Relaxed point defects in Cs2Ca2SbBi (P21/m)

Each is one defect in a periodic cell, named by the atoms that it adds and removes. Nearby atoms may have rearranged, and its site needn't be the most stable one. Unless it was free, the lattice is the bulk crystal's, which may come from another functional.

Cs in place of one Bi atom (Bi7Ca16Cs17Sb8, charge +2), relaxed in r2SCAN+rVV10:
48
Lattice="9.6851 0 8.8547 9.8273 0 -8.921 0.0711 11.0601 -8.8879" pbc="T T T"
Bi 11.646 9.645 -14.37
Ca 8.464 9.671 -13.99
Ca 11.281 6.961 -12.603
Bi 8.048 7.001 -12.158
Cs 14.765 9.635 -11.982
Cs 5.049 9.672 -11.92
Cs 9.869 4.05 -10.309
Cs 9.867 9.675 -10.181
Sb 12.97 6.928 -9.927
Ca 6.352 6.91 -9.414
Ca 13.325 4.219 -8.315
Ca 3.566 9.6 -8.289
Ca 13.352 9.675 -8.278
Sb 16.495 9.665 -7.873
Sb 6.755 4.169 -7.82
Cs 9.935 6.761 -7.758
Sb 6.703 9.729 -7.792
Cs 9.749 1.381 -7.563
Cs 13.986 1.376 -6.177
Cs 4.828 6.878 -5.755
Cs 14.606 6.951 -5.758
Bi 11.574 4.175 -5.5
Bi 11.569 9.684 -5.465
Ca 8.502 8.962 -5.422
Ca 8.397 4.14 -5.096
Ca 11.139 1.377 -3.707
Ca 11.211 6.865 -3.711
Bi 7.976 1.377 -3.344
Bi 7.978 6.811 -3.256
Cs 14.654 4.17 -3.133
Cs 4.984 4.159 -3.048
Cs 9.754 9.774 -1.432
Cs 9.797 4.139 -1.278
Sb 12.924 1.374 -1.058
Sb 3.117 1.383 -0.954
Sb 12.917 6.887 -1.03
Ca 6.274 1.388 -0.591
Ca 15.986 1.398 -0.463
Ca 6.266 6.901 -0.51
Ca 13.299 4.141 0.605
Sb 6.636 4.099 1.116
Cs 9.865 7.071 1.112
Cs 9.896 1.38 1.199
Cs 14.65 1.376 3.123
Bi 11.523 4.146 3.402
Ca 8.458 4.822 3.493
Cs 7.43 1.352 4.004
Ca 11.38 1.394 5.129

Cs in place of one Bi atom (Bi7Ca16Cs17Sb8, charge +4), relaxed in r2SCAN+rVV10:
48
Lattice="9.6851 0 8.8547 9.8273 0 -8.921 0.0711 11.0601 -8.8879" pbc="T T T"
Bi 11.644 9.635 -14.35
Ca 8.469 9.657 -13.967
Ca 11.267 6.982 -12.572
Bi 8.019 6.97 -12.118
Cs 14.768 9.617 -12.015
Cs 5.054 9.632 -11.887
Cs 9.889 4.027 -10.415
Cs 9.844 9.643 -10.188
Sb 12.964 6.91 -9.899
Ca 6.346 6.942 -9.378
Ca 13.297 4.199 -8.275
Ca 3.547 9.621 -8.253
Ca 13.328 9.664 -8.284
Sb 6.769 4.155 -7.87
Sb 16.521 9.654 -7.897
Cs 9.959 6.71 -7.79
Sb 6.678 9.779 -7.762
Cs 9.787 1.367 -7.485
Cs 14.059 1.38 -6.051
Cs 4.761 6.846 -5.762
Cs 14.542 6.973 -5.762
Cs 5.052 1.369 -5.673
Bi 11.572 4.175 -5.467
Ca 8.474 8.8 -5.536
Bi 11.479 9.716 -5.446
Ca 8.395 4.142 -5.083
Ca 11.126 1.377 -3.71
Ca 11.198 6.842 -3.689
Bi 7.975 1.372 -3.325
Bi 7.954 6.833 -3.236
Cs 14.685 4.191 -3.112
Cs 4.975 4.194 -3.017
Cs 9.779 9.82 -1.538
Cs 9.772 4.161 -1.299
Sb 12.951 1.371 -1.107
Sb 12.916 6.902 -1.023
Sb 3.048 1.377 -0.941
Ca 6.234 1.39 -0.608
Ca 6.257 6.876 -0.493
Ca 15.837 1.373 -0.223
Ca 13.262 4.138 0.598
Cs 9.929 1.38 1.093
Sb 6.601 4.053 1.134
Cs 9.904 7.124 1.054
Ca 8.422 5.064 3.325
Bi 11.408 4.109 3.428
Cs 7.654 1.408 3.953
Ca 11.711 1.383 5.021

Cs in place of one Bi atom (Bi7Ca16Cs17Sb8, charge -2), relaxed in r2SCAN+rVV10:
48
Lattice="9.6851 0 8.8547 9.8273 0 -8.921 0.0711 11.0601 -8.8879" pbc="T T T"
Bi 11.651 9.674 -14.493
Ca 8.476 9.674 -14.063
Ca 11.205 6.842 -12.707
Bi 8.039 6.912 -12.374
Cs 5.048 9.595 -12.027
Cs 14.295 9.439 -11.939
Cs 9.715 3.971 -10.349
Cs 9.898 9.629 -10.301
Sb 12.853 6.81 -9.931
Ca 6.338 6.926 -9.559
Ca 13.326 4.084 -8.372
Ca 13.38 9.64 -8.341
Ca 3.635 9.715 -8.323
Sb 6.793 9.716 -8.097
Sb 16.49 9.639 -7.92
Sb 6.716 4.359 -7.667
Cs 9.875 6.806 -7.704
Cs 9.822 1.459 -7.501
Cs 14.676 6.806 -5.892
Cs 4.941 7.096 -5.814
Bi 11.7 9.612 -5.624
Bi 11.656 4.175 -5.475
Ca 8.498 9.549 -5.424
Ca 8.444 4.244 -5.064
Ca 11.249 1.393 -3.803
Ca 11.214 6.974 -3.784
Bi 8.029 1.404 -3.491
Bi 8.013 7.055 -3.367
Cs 4.939 4.243 -3.174
Cs 14.68 4.129 -3.053
Cs 9.86 4.174 -1.359
Cs 9.877 9.736 -1.213
Sb 3.09 1.364 -1.13
Sb 12.95 1.399 -1.042
Sb 12.864 6.941 -1.035
Ca 6.252 1.411 -0.782
Ca 6.222 6.918 -0.676
Ca 15.926 1.549 0.019
Ca 13.286 4.218 0.614
Sb 6.664 4.147 0.793
Cs 9.771 1.37 1.139
Cs 9.71 6.911 1.257
Cs 4.887 1.38 2.914
Cs 14.462 1.387 3.278
Bi 11.55 4.17 3.318
Ca 8.304 4.119 3.563
Ca 10.97 1.315 4.93
Cs 6.976 0.565 5.883

Cs in place of one Bi atom (Bi7Ca16Cs17Sb8, charge +3, atomic moments summing to 0.2 μB), loosely relaxed in r2SCAN+rVV10:
48
Lattice="9.6851 0 8.8547 9.8273 0 -8.921 0.0711 11.0601 -8.8879" pbc="T T T"
Bi 11.649 9.639 -14.352
Ca 8.463 9.665 -13.973
Ca 11.268 6.967 -12.578
Bi 8.024 6.983 -12.124
Cs 14.805 9.654 -11.995
Cs 5.046 9.66 -11.904
Cs 9.824 4.01 -10.37
Cs 9.857 9.645 -10.19
Sb 12.963 6.922 -9.912
Ca 6.341 6.921 -9.376
Ca 13.302 4.206 -8.292
Ca 3.551 9.615 -8.266
Ca 13.345 9.677 -8.281
Sb 16.498 9.655 -7.865
Sb 6.751 4.161 -7.822
Cs 9.952 6.718 -7.783
Sb 6.687 9.756 -7.772
Cs 9.765 1.377 -7.521
Cs 14.081 1.378 -6.052
Cs 4.774 6.862 -5.744
Cs 14.553 6.962 -5.75
Bi 11.577 4.174 -5.47
Ca 8.476 8.842 -5.496
Bi 11.497 9.715 -5.454
Ca 8.393 4.135 -5.082
Ca 11.136 1.375 -3.697
Ca 11.199 6.857 -3.689
Bi 7.974 1.371 -3.328
Bi 7.958 6.819 -3.235
Cs 14.708 4.155 -3.117
Cs 4.972 4.166 -3.034
Cs 9.713 9.828 -1.492
Cs 9.791 4.153 -1.295
Sb 12.948 1.371 -1.074
Sb 12.919 6.891 -1.026
Sb 3.089 1.378 -0.927
Ca 6.254 1.389 -0.598
Ca 6.251 6.893 -0.491
Ca 15.968 1.382 -0.416
Ca 13.285 4.129 0.603
Cs 9.943 1.384 1.086
Sb 6.61 4.079 1.117
Cs 9.898 7.116 1.061
Cs 14.688 1.37 3.133
Bi 11.431 4.108 3.418
Ca 8.426 5.007 3.366
Cs 7.63 1.4 3.905
Ca 11.535 1.384 5.108

Cs in place of one Bi atom (Bi7Ca16Cs17Sb8, charge +1, atomic moments summing to 0.2 μB), loosely relaxed in r2SCAN+rVV10:
48
Lattice="9.6851 0 8.8547 9.8273 0 -8.921 0.0711 11.0601 -8.8879" pbc="T T T"
Bi 11.678 9.667 -14.37
Ca 8.483 9.675 -13.995
Ca 11.276 6.964 -12.625
Bi 8.058 7.015 -12.185
Cs 5.048 9.663 -11.948
Cs 14.831 9.709 -11.925
Cs 9.792 3.991 -10.411
Cs 9.878 9.677 -10.171
Sb 12.959 6.915 -9.943
Ca 6.349 6.924 -9.438
Ca 13.32 4.2 -8.337
Ca 3.562 9.609 -8.319
Ca 13.337 9.653 -8.266
Sb 6.701 9.721 -7.888
Sb 6.745 4.206 -7.792
Sb 16.481 9.631 -7.848
Cs 9.929 6.748 -7.75
Cs 9.774 1.38 -7.579
Cs 14.613 6.9 -5.753
Cs 4.849 6.935 -5.721
Bi 11.608 4.15 -5.488
Bi 11.578 9.638 -5.489
Ca 8.442 9.017 -5.43
Ca 8.419 4.128 -5.091
Ca 11.168 1.375 -3.704
Ca 11.208 6.86 -3.722
Bi 7.991 1.37 -3.374
Bi 7.997 6.78 -3.264
Cs 14.726 4.102 -3.088
Cs 4.985 4.164 -3.071
Cs 9.656 9.874 -1.568
Cs 9.811 4.119 -1.258
Sb 12.916 6.891 -1.054
Sb 3.119 1.38 -0.968
Sb 12.864 1.384 -0.993
Ca 6.278 1.384 -0.626
Ca 6.258 6.886 -0.536
Ca 15.924 1.398 -0.351
Ca 13.286 4.173 0.619
Sb 6.631 4.098 1.031
Cs 9.854 7.096 1.083
Cs 9.802 1.369 1.296
Cs 4.321 1.363 2.766
Cs 14.63 1.377 3.125
Bi 11.531 4.192 3.375
Ca 8.413 4.769 3.464
Cs 7.436 1.383 4.377
Ca 11.427 1.399 5.076

Cs in place of one Bi atom (Bi7Ca16Cs17Sb8, charge -1, atomic moments summing to 0.2 μB), loosely relaxed in r2SCAN+rVV10:
48
Lattice="9.6851 0 8.8547 9.8273 0 -8.921 0.0711 11.0601 -8.8879" pbc="T T T"
Bi 11.744 9.665 -14.438
Ca 8.522 9.651 -14.06
Ca 11.274 6.903 -12.732
Bi 8.083 6.913 -12.338
Cs 5.054 9.535 -12.044
Cs 14.661 9.591 -11.943
Cs 9.876 4.114 -10.315
Cs 9.916 9.66 -10.274
Sb 12.912 6.849 -9.968
Ca 6.324 6.92 -9.6
Ca 13.375 4.076 -8.401
Ca 3.595 9.708 -8.362
Ca 13.346 9.573 -8.281
Sb 6.764 9.672 -8.103
Sb 6.747 4.276 -7.867
Sb 16.499 9.493 -7.869
Cs 9.82 6.878 -7.652
Cs 9.925 1.35 -7.598
Cs 14.712 6.743 -5.893
Cs 4.946 7.003 -5.858
Bi 11.645 4.12 -5.584
Bi 11.629 9.618 -5.562
Ca 8.375 9.599 -5.3
Ca 8.441 4.101 -5.193
Ca 11.287 1.357 -3.815
Ca 11.194 6.9 -3.841
Bi 8.029 1.35 -3.536
Bi 8.008 6.839 -3.47
Cs 14.484 4.229 -3.062
Cs 4.983 4.251 -3.142
Cs 16.683 1.476 -2.711
Cs 9.701 9.728 -1.497
Cs 9.834 4.122 -1.394
Sb 3.102 1.361 -1.209
Sb 12.828 6.949 -1.063
Sb 12.943 1.355 -0.975
Ca 6.257 1.357 -0.807
Ca 6.263 6.865 -0.714
Ca 15.821 1.347 0.365
Ca 13.273 4.194 0.59
Sb 6.705 4.108 0.764
Cs 9.726 1.369 1.217
Cs 9.77 6.945 1.193
Cs 4.962 1.358 2.929
Bi 11.559 4.199 3.308
Cs 14.301 1.378 3.471
Ca 8.299 4.201 3.579
Ca 10.844 1.397 4.974

Ca in place of one Sb atom (Bi8Ca17Cs16Sb7, charge +1, atomic moments summing to 0.5 μB), relaxed in r2SCAN+rVV10:
48
Lattice="9.6851 0 8.8547 9.8273 0 -8.921 0.0711 11.0601 -8.8879" pbc="T T T"
Bi 11.687 9.618 -14.463
Ca 8.479 9.628 -14.042
Ca 11.255 6.912 -12.69
Bi 8.048 6.913 -12.26
Cs 5.009 9.715 -12.057
Cs 14.767 9.691 -11.963
Cs 9.852 9.674 -10.287
Cs 9.897 4.171 -10.228
Sb 12.965 6.865 -10
Ca 6.313 6.987 -9.542
Ca 13.352 4.135 -8.347
Ca 3.6 9.706 -8.298
Ca 13.507 9.302 -8.109
Sb 6.661 4.137 -7.966
Sb 16.604 9.538 -7.915
Sb 6.739 9.706 -7.893
Cs 9.857 1.347 -7.743
Cs 9.77 6.948 -7.679
Cs 14.716 6.777 -5.74
Cs 4.957 7.012 -5.724
Bi 11.589 4.205 -5.623
Bi 11.602 9.719 -5.576
Ca 8.36 4.161 -5.245
Ca 8.399 9.657 -5.154
Ca 11.007 1.393 -4.24
Ca 11.197 6.918 -3.873
Bi 7.936 1.383 -3.48
Bi 7.991 6.908 -3.48
Cs 4.934 4.119 -3.154
Cs 14.707 4.13 -2.976
Cs 9.709 4.17 -1.419
Cs 9.86 9.602 -1.394
Sb 12.856 7.035 -1.145
Sb 3.104 1.383 -1.04
Ca 12.612 1.512 -0.893
Ca 6.224 1.38 -0.672
Ca 6.289 6.833 -0.681
Ca 16.276 1.235 -0.555
Ca 13.221 4.649 0.836
Sb 6.663 4.125 1.007
Cs 9.715 6.872 1.265
Cs 9.482 1.423 1.43
Cs 14.552 1.38 2.971
Cs 4.806 1.398 3.104
Bi 11.496 4.138 3.452
Ca 8.303 4.175 3.793
Ca 11.119 1.379 5.117
Bi 7.897 1.362 5.494

Ca in place of one Sb atom (Bi8Ca17Cs16Sb7, charge +3), relaxed in r2SCAN+rVV10:
48
Lattice="9.6851 0 8.8547 9.8273 0 -8.921 0.0711 11.0601 -8.8879" pbc="T T T"
Bi 11.72 9.67 -14.41
Ca 8.518 9.638 -14.038
Ca 11.28 6.862 -12.811
Bi 8.106 6.874 -12.363
Cs 4.988 9.672 -12.098
Cs 14.748 9.747 -11.954
Cs 9.848 4.13 -10.273
Cs 9.916 9.618 -10.233
Sb 12.939 6.788 -10.125
Ca 6.357 6.981 -9.634
Ca 13.301 4.128 -8.386
Ca 3.546 9.678 -8.348
Ca 13.491 9.143 -8.249
Sb 16.517 9.649 -7.974
Sb 6.666 9.653 -7.974
Sb 6.754 4.152 -7.927
Cs 9.856 1.372 -7.654
Cs 9.754 6.869 -7.646
Cs 14.748 6.796 -5.806
Bi 11.598 9.866 -5.804
Cs 5.335 1.362 -5.659
Cs 4.99 7.018 -5.75
Bi 11.658 4.148 -5.526
Ca 8.453 4.157 -5.153
Ca 8.351 9.656 -5.214
Ca 11.134 1.385 -3.941
Ca 11.223 6.939 -3.912
Bi 8.05 6.935 -3.497
Bi 8.082 1.363 -3.336
Cs 4.916 4.138 -3.218
Cs 14.717 4.082 -3.069
Cs 9.775 9.691 -1.419
Cs 9.787 4.181 -1.342
Sb 12.865 7.019 -1.229
Sb 3.034 1.374 -1.128
Ca 6.108 1.37 -0.78
Ca 6.291 6.837 -0.76
Ca 16.094 1.375 -0.627
Ca 13.416 4.646 0.61
Sb 6.591 4.162 0.922
Cs 9.719 6.954 1.202
Cs 8.896 1.379 1.297
Ca 12.222 1.377 1.253
Cs 4.76 1.373 2.966
Bi 11.523 3.958 3.077
Ca 8.28 4.165 3.672
Ca 11.051 1.388 5.054
Bi 7.827 1.38 5.4

Ca in place of one Sb atom (Bi8Ca17Cs16Sb7, charge +5), relaxed in r2SCAN+rVV10:
48
Lattice="9.6851 0 8.8547 9.8273 0 -8.921 0.0711 11.0601 -8.8879" pbc="T T T"
Bi 11.719 9.632 -14.473
Ca 8.508 9.635 -14.062
Ca 11.277 6.87 -12.851
Bi 8.107 6.868 -12.4
Cs 4.996 9.661 -12.081
Cs 14.758 9.752 -11.914
Cs 9.85 4.192 -10.293
Cs 9.921 9.595 -10.283
Sb 12.916 6.764 -10.183
Ca 6.33 7.009 -9.683
Ca 13.318 4.128 -8.411
Ca 3.57 9.685 -8.372
Ca 13.391 8.897 -8.119
Sb 6.694 9.644 -7.99
Sb 16.347 9.723 -7.997
Sb 6.59 4.095 -7.948
Cs 9.932 1.384 -7.759
Cs 9.668 6.881 -7.664
Cs 14.783 6.741 -5.766
Bi 11.59 9.89 -5.755
Cs 5.036 7.087 -5.696
Bi 11.651 4.195 -5.58
Cs 5.503 1.378 -5.525
Ca 8.442 4.174 -5.163
Ca 8.33 9.687 -5.232
Ca 11.075 1.38 -4.264
Ca 11.223 6.965 -3.964
Bi 8.053 6.95 -3.506
Bi 8.176 1.375 -3.283
Cs 4.93 4.149 -3.206
Cs 14.699 4.096 -3.027
Cs 9.849 4.222 -1.412
Cs 9.79 9.639 -1.414
Sb 12.842 7.055 -1.283
Sb 3.073 1.376 -1.131
Ca 6.141 1.38 -0.756
Ca 6.263 6.818 -0.797
Ca 16.406 1.381 -0.652
Ca 13.331 4.936 0.787
Sb 6.615 4.176 0.895
Cs 9.057 1.397 1.179
Cs 9.624 6.954 1.207
Ca 12.484 1.382 1.648
Cs 4.813 1.374 2.945
Bi 11.493 3.939 3.115
Ca 8.237 4.142 3.652
Ca 11.026 1.394 5.153
Bi 7.828 1.381 5.38

Ca in place of one Sb atom (Bi8Ca17Cs16Sb7, charge -1, atomic moments summing to 0.5 μB), loosely relaxed in r2SCAN+rVV10:
48
Lattice="9.6851 0 8.8547 9.8273 0 -8.921 0.0711 11.0601 -8.8879" pbc="T T T"
Bi 11.643 9.611 -14.508
Ca 8.437 9.618 -14.102
Ca 11.25 6.927 -12.683
Bi 8.033 6.88 -12.312
Cs 5.012 9.701 -12.039
Cs 14.705 9.792 -11.863
Cs 9.788 9.705 -10.352
Cs 9.908 4.196 -10.223
Sb 12.956 6.808 -9.985
Ca 6.335 6.985 -9.542
Ca 13.366 4.113 -8.326
Ca 3.609 9.703 -8.286
Ca 13.376 9.386 -8.132
Sb 6.777 4.281 -7.897
Sb 16.539 9.545 -7.941
Sb 6.76 9.723 -7.889
Cs 9.798 1.376 -7.719
Cs 9.806 7.003 -7.671
Cs 14.693 6.783 -5.763
Cs 4.93 7.041 -5.713
Bi 11.576 4.228 -5.635
Bi 11.597 9.667 -5.432
Ca 8.371 4.201 -5.216
Ca 8.391 9.695 -5.113
Ca 10.972 1.393 -4.183
Ca 11.183 6.895 -3.8
Bi 7.837 1.377 -3.58
Bi 7.972 6.931 -3.443
Cs 4.945 4.119 -3.164
Cs 14.65 4.064 -2.986
Cs 9.676 4.132 -1.433
Cs 9.838 9.626 -1.337
Ca 12.723 1.392 -1.192
Sb 12.88 7.004 -1.088
Sb 3.118 1.376 -1.016
Ca 6.256 1.381 -0.673
Ca 6.266 6.845 -0.668
Ca 16.273 1.383 -0.503
Ca 13.303 4.454 0.773
Sb 6.682 4.104 0.998
Cs 9.734 6.817 1.236
Cs 9.744 1.373 1.309
Cs 14.49 1.374 2.997
Cs 4.805 1.386 3.136
Bi 11.522 4.159 3.46
Ca 8.321 4.119 3.776
Ca 11.136 1.38 5.135
Bi 7.955 1.376 5.513

Ca in place of one Sb atom (Bi8Ca17Cs16Sb7, charge -3, atomic moments summing to 0.4 μB), relaxed in r2SCAN+rVV10:
48
Lattice="9.6851 0 8.8547 9.8273 0 -8.921 0.0711 11.0601 -8.8879" pbc="T T T"
Bi 11.638 9.594 -14.532
Ca 8.449 9.592 -14.112
Ca 11.24 6.926 -12.662
Bi 8.03 6.878 -12.306
Cs 5.025 9.724 -12.041
Cs 14.692 9.731 -11.895
Cs 9.756 9.723 -10.351
Cs 9.882 4.195 -10.183
Sb 12.963 6.786 -9.974
Ca 6.334 6.991 -9.531
Ca 13.357 4.112 -8.316
Ca 3.605 9.719 -8.277
Ca 13.393 9.387 -8.153
Sb 6.786 4.288 -7.905
Sb 16.581 9.506 -7.945
Sb 6.746 9.735 -7.872
Cs 9.762 1.369 -7.701
Cs 9.837 7.044 -7.659
Cs 14.686 6.794 -5.771
Cs 4.904 6.985 -5.77
Bi 11.57 4.217 -5.642
Bi 11.623 9.645 -5.38
Ca 8.37 4.199 -5.236
Ca 8.415 9.71 -5.12
Ca 10.969 1.367 -4.117
Ca 11.174 6.874 -3.767
Bi 7.793 1.363 -3.643
Bi 7.951 6.946 -3.471
Cs 4.947 4.095 -3.176
Cs 14.653 4.104 -3.002
Cs 9.621 4.113 -1.479
Cs 9.822 9.607 -1.319
Sb 12.898 7.063 -1.086
Sb 3.123 1.385 -0.989
Ca 12.58 1.379 -1.042
Ca 6.282 1.382 -0.683
Ca 6.279 6.83 -0.665
Ca 16.052 1.358 -0.548
Ca 13.263 4.385 0.685
Sb 6.671 4.099 1.009
Cs 9.798 6.743 1.222
Cs 9.775 1.378 1.374
Cs 14.458 1.367 2.88
Cs 4.801 1.396 3.165
Bi 11.529 4.161 3.528
Ca 8.325 4.106 3.799
Ca 11.13 1.382 5.164
Bi 7.945 1.366 5.54

Ca in place of one Sb atom (Bi8Ca17Cs16Sb7, charge +2, atomic moments summing to 0.3 μB), loosely relaxed in r2SCAN+rVV10:
48
Lattice="9.6851 0 8.8547 9.8273 0 -8.921 0.0711 11.0601 -8.8879" pbc="T T T"
Bi 11.74 9.681 -14.383
Ca 8.548 9.624 -14.021
Ca 11.292 6.843 -12.788
Bi 8.114 6.875 -12.328
Cs 5.003 9.672 -12.096
Cs 14.744 9.721 -11.942
Cs 9.828 4.098 -10.247
Cs 9.97 9.641 -10.226
Sb 12.959 6.784 -10.1
Ca 6.348 6.973 -9.621
Ca 13.3 4.122 -8.384
Ca 3.548 9.7 -8.338
Ca 13.576 9.192 -8.23
Sb 6.666 9.651 -7.97
Sb 6.697 4.129 -7.933
Sb 16.631 9.569 -7.935
Cs 9.764 6.885 -7.677
Cs 9.823 1.349 -7.643
Cs 14.747 6.792 -5.791
Cs 4.977 7.005 -5.76
Bi 11.594 9.88 -5.827
Cs 5.248 1.34 -5.721
Bi 11.637 4.155 -5.545
Ca 8.429 4.157 -5.181
Ca 8.358 9.668 -5.22
Ca 11.165 1.421 -3.863
Ca 11.216 6.97 -3.938
Bi 8.035 6.944 -3.518
Bi 8.074 1.366 -3.355
Cs 4.911 4.129 -3.23
Cs 14.683 4.079 -3.041
Cs 9.746 4.217 -1.365
Cs 9.792 9.694 -1.42
Sb 12.87 7.084 -1.256
Sb 3.036 1.377 -1.125
Ca 6.122 1.37 -0.767
Ca 6.309 6.826 -0.742
Ca 15.977 1.283 -0.601
Ca 13.329 4.671 0.58
Sb 6.589 4.149 0.95
Ca 12.255 1.4 0.976
Cs 9.756 6.94 1.214
Cs 8.948 1.42 1.314
Cs 4.753 1.373 3.003
Bi 11.523 3.96 3.114
Ca 8.29 4.165 3.704
Ca 11.057 1.384 5.03
Bi 7.82 1.372 5.428

Ca in place of one Sb atom (Bi8Ca17Cs16Sb7, charge +4, atomic moments summing to 0.2 μB), relaxed in r2SCAN+rVV10:
48
Lattice="9.6851 0 8.8547 9.8273 0 -8.921 0.0711 11.0601 -8.8879" pbc="T T T"
Bi 11.719 9.649 -14.458
Ca 8.517 9.633 -14.05
Ca 11.276 6.861 -12.839
Bi 8.107 6.867 -12.38
Cs 4.998 9.655 -12.081
Cs 14.73 9.763 -11.928
Cs 9.846 4.171 -10.277
Cs 9.946 9.61 -10.271
Sb 12.925 6.774 -10.158
Ca 6.344 6.994 -9.661
Ca 13.316 4.128 -8.401
Ca 3.564 9.687 -8.364
Ca 13.429 9.02 -8.187
Sb 6.69 9.654 -7.986
Sb 16.425 9.691 -7.976
Sb 6.665 4.124 -7.923
Cs 9.883 1.38 -7.724
Cs 9.697 6.891 -7.656
Cs 14.769 6.765 -5.788
Bi 11.602 9.881 -5.767
Cs 5.015 7.055 -5.729
Cs 5.445 1.374 -5.567
Bi 11.654 4.178 -5.57
Ca 8.452 4.177 -5.156
Ca 8.339 9.694 -5.224
Ca 11.11 1.384 -4.138
Ca 11.224 6.965 -3.947
Bi 8.057 6.956 -3.503
Bi 8.147 1.373 -3.306
Cs 4.932 4.159 -3.204
Cs 14.69 4.084 -3.041
Cs 9.845 4.205 -1.389
Cs 9.782 9.661 -1.41
Sb 12.856 7.045 -1.262
Sb 3.06 1.379 -1.13
Ca 6.132 1.379 -0.766
Ca 6.277 6.837 -0.783
Ca 16.228 1.382 -0.639
Ca 13.364 4.805 0.704
Sb 6.617 4.171 0.899
Cs 9.055 1.389 1.143
Cs 9.661 6.947 1.203
Ca 12.421 1.385 1.515
Cs 4.806 1.376 2.946
Bi 11.515 3.953 3.111
Ca 8.258 4.138 3.661
Ca 11.038 1.395 5.115
Bi 7.827 1.384 5.411

Ca in place of one Sb atom (Bi8Ca17Cs16Sb7, charge -2, atomic moments summing to 0.2 μB), loosely relaxed in r2SCAN+rVV10:
48
Lattice="9.6851 0 8.8547 9.8273 0 -8.921 0.0711 11.0601 -8.8879" pbc="T T T"
Bi 11.64 9.603 -14.508
Ca 8.436 9.582 -14.112
Ca 11.243 6.917 -12.663
Bi 8.031 6.872 -12.295
Cs 5.022 9.713 -12.051
Cs 14.727 9.747 -11.864
Cs 9.757 9.685 -10.368
Cs 9.901 4.185 -10.191
Sb 12.962 6.785 -9.982
Ca 6.333 6.996 -9.535
Ca 13.362 4.108 -8.315
Ca 3.608 9.718 -8.279
Ca 13.387 9.389 -8.166
Sb 6.775 4.293 -7.901
Sb 16.569 9.5 -7.946
Sb 6.76 9.739 -7.886
Cs 9.753 1.375 -7.718
Cs 9.815 7.036 -7.677
Cs 14.689 6.78 -5.759
Cs 4.923 7.031 -5.734
Bi 11.557 4.222 -5.648
Bi 11.606 9.657 -5.408
Ca 8.359 4.217 -5.231
Ca 8.393 9.705 -5.11
Ca 10.962 1.387 -4.164
Ca 11.179 6.887 -3.79
Bi 7.8 1.37 -3.634
Bi 7.964 6.938 -3.446
Cs 4.951 4.102 -3.174
Cs 14.613 4.026 -2.919
Cs 9.641 4.09 -1.5
Cs 9.834 9.602 -1.315
Ca 12.685 1.42 -1.11
Sb 12.892 7.057 -1.095
Sb 3.108 1.38 -0.988
Ca 6.254 1.379 -0.679
Ca 6.274 6.819 -0.657
Ca 16.136 1.35 -0.529
Ca 13.261 4.465 0.746
Sb 6.685 4.083 1.011
Cs 9.764 6.76 1.229
Cs 9.729 1.369 1.352
Cs 14.442 1.374 2.846
Cs 4.797 1.393 3.167
Bi 11.519 4.153 3.518
Ca 8.319 4.105 3.812
Ca 11.127 1.373 5.162
Bi 7.941 1.363 5.544

Ca in place of one Bi atom (Bi7Ca17Cs16Sb8, charge +1, atomic moments summing to 0.5 μB), relaxed in r2SCAN+rVV10:
48
Lattice="9.6851 0 8.8547 9.8273 0 -8.921 0.0711 11.0601 -8.8879" pbc="T T T"
Bi 11.691 9.699 -14.414
Ca 8.485 9.687 -14.032
Ca 11.241 6.973 -12.673
Bi 8.039 7.004 -12.233
Cs 5.07 9.607 -11.958
Cs 14.748 9.672 -11.969
Cs 9.874 4.107 -10.398
Cs 9.867 9.702 -10.188
Sb 12.921 6.913 -9.993
Ca 6.322 6.913 -9.462
Ca 13.318 4.172 -8.379
Ca 13.342 9.639 -8.32
Ca 3.578 9.654 -8.288
Sb 16.492 9.629 -7.897
Sb 6.725 9.705 -7.883
Sb 6.704 4.198 -7.811
Cs 9.863 6.792 -7.727
Cs 9.777 1.397 -7.617
Cs 4.857 6.941 -5.752
Cs 14.637 6.865 -5.846
Bi 11.708 9.55 -5.554
Bi 11.615 4.129 -5.545
Ca 8.553 9.3 -5.365
Ca 8.414 4.142 -5.133
Ca 11.173 1.38 -3.768
Ca 11.217 6.846 -3.766
Bi 7.983 1.378 -3.427
Bi 8.004 6.875 -3.374
Cs 4.973 4.174 -3.12
Cs 14.622 4.174 -3.066
Cs 9.784 9.703 -1.412
Cs 9.783 4.115 -1.308
Sb 3.082 1.362 -1.044
Sb 12.813 1.386 -0.998
Sb 12.859 6.906 -1.01
Ca 6.248 1.374 -0.689
Ca 6.242 6.918 -0.644
Ca 15.851 1.398 -0.29
Ca 13.225 4.155 0.656
Sb 6.624 4.143 0.862
Cs 9.791 6.999 1.188
Cs 9.685 1.377 1.341
Cs 4.624 1.421 2.91
Cs 14.619 1.35 3.144
Bi 11.454 4.123 3.433
Ca 8.266 4.625 3.464
Ca 11.394 1.23 4.982
Ca 7.723 1.513 5.265
